Relaxed crystal structures

Cs3BaAsI2 (P-6m2), relaxed in r2SCAN:
{"group": "P-6m2", "cell": {"a": 5.528, "c": 13.964}, "sites": [["As", "1a", 0, 0, 0], ["Ba", "1e", "2/3", "1/3", 0], ["Cs", "2h", "1/3", "2/3", 0.1825], ["I", "2i", "2/3", "1/3", 0.3353], ["Cs", "1b", 0, 0, 0.5]]}

Rb3CdAsBr2 (R3m), relaxed in r2SCAN:
{"group": "R3m", "cell": {"a": 4.624, "c": 41.74}, "sites": [["As", "3a", 0, 0, 0], ["Cd", "3a", 0, 0, 0.3333], ["Rb", "3a", 0, 0, 0.731], ["Br", "3a", 0, 0, 0.4483], ["Rb", "3a", 0, 0, 0.1659], ["Br", "3a", 0, 0, 0.8835], ["Rb", "3a", 0, 0, 0.6016]]}

Ba4BiAsO (I4mm), relaxed in r2SCAN:
{"group": "I4mm", "cell": {"a": 5.2, "c": 18.508}, "sites": [["Ba", "4b", 0, 0.5, 0], ["Ba", "2a", 0, 0, 0.1969], ["Ba", "2a", 0, 0, 0.8399], ["As", "2a", 0, 0, 0.3739], ["Bi", "2a", 0, 0, 0.6443], ["O", "2a", 0, 0, 0.9784]]}

Ra4BiAsO (I4mm), relaxed in r2SCAN:
{"group": "I4mm", "cell": {"a": 5.363, "c": 19.053}, "sites": [["Ra", "4b", 0, 0.5, 0], ["Ra", "2a", 0, 0, 0.197], ["Ra", "2a", 0, 0, 0.8386], ["As", "2a", 0, 0, 0.3741], ["Bi", "2a", 0, 0, 0.6435], ["O", "2a", 0, 0, 0.9773]]}

Rb3CaAsI2 (R3m), relaxed in r2SCAN:
{"group": "R3m", "cell": {"a": 5.002, "c": 43.101}, "sites": [["As", "3a", 0, 0, 0], ["Ca", "3a", 0, 0, 0.3346], ["Rb", "3a", 0, 0, 0.7283], ["I", "3a", 0, 0, 0.4458], ["Rb", "3a", 0, 0, 0.1651], ["I", "3a", 0, 0, 0.8835], ["Rb", "3a", 0, 0, 0.6037]]}

RbCaAs (P63/mmc), relaxed in r2SCAN:
{"group": "P6_3/mmc", "cell": {"a": 5.011, "c": 9.774}, "sites": [["Rb", "2a", 0, 0, 0], ["Ca", "2c", "1/3", "2/3", 0.25], ["As", "2d", "1/3", "2/3", 0.75]]}

Ra4BiAsO (P4/nmm), relaxed in r2SCAN:
{"group": "P4/nmm", "origin": 2, "cell": {"a": 5.544, "c": 18.245}, "sites": [["Ra", "2a", 0.75, 0.25, 0], ["Ra", "4f", 0.75, 0.25, 0.2418], ["Ra", "2c", 0.25, 0.25, 0.5853], ["As", "2c", 0.25, 0.25, 0.1049], ["Bi", "2c", 0.25, 0.25, 0.3785], ["O", "2c", 0.25, 0.25, 0.7332]]}

Ra4BiAsO (P4/nmm), relaxed in r2SCAN:
{"group": "P4/nmm", "origin": 2, "cell": {"a": 5.373, "c": 18.921}, "sites": [["Ra", "4f", 0.75, 0.25, 0.2332], ["Ra", "2c", 0.25, 0.25, 0.9302], ["Ra", "2c", 0.25, 0.25, 0.5756], ["As", "2c", 0.25, 0.25, 0.1127], ["Bi", "2c", 0.25, 0.25, 0.3824], ["O", "2c", 0.25, 0.25, 0.7864]]}
